Relaxed crystal structures

Cu6Zn3As4S12 (R3), relaxed in r2SCAN:
{"group": "R3", "cell": {"a": 13.427, "c": 9.178}, "sites": [["As", "3a", 0, 0, 0.23], ["As", "9b", 0.1673, 0.0462, 0.9257], ["Cu", "9b", 0.0755, 0.2972, 0.2399], ["Zn", "9b", 0.1552, 0.6091, 0.2521], ["Cu", "9b", 0.3106, 0.2278, 0.2409], ["S", "9b", 0.0707, 0.3045, -0.008], ["S", "9b", 0.1601, 0.6231, -0.001], ["S", "9b", 0.3056, 0.2298, -0.0094], ["S", "9b", 0.5353, 0.1413, 0.0023]]}

ZnCo2S4 (Pnma), relaxed in r2SCAN:
{"group": "Pnma", "cell": {"a": 11.583, "b": 6.684, "c": 5.603}, "sites": [["Zn", "4c", 0.0931, 0.25, 0.4501], ["Co", "4a", 0, 0, 0], ["Co", "4c", 0.2636, 0.25, 0.0103], ["S", "4c", 0.0931, 0.25, 0.8403], ["S", "4c", 0.4238, 0.25, 0.2545], ["S", "8d", 0.1687, -0.0073, 0.2393]]}
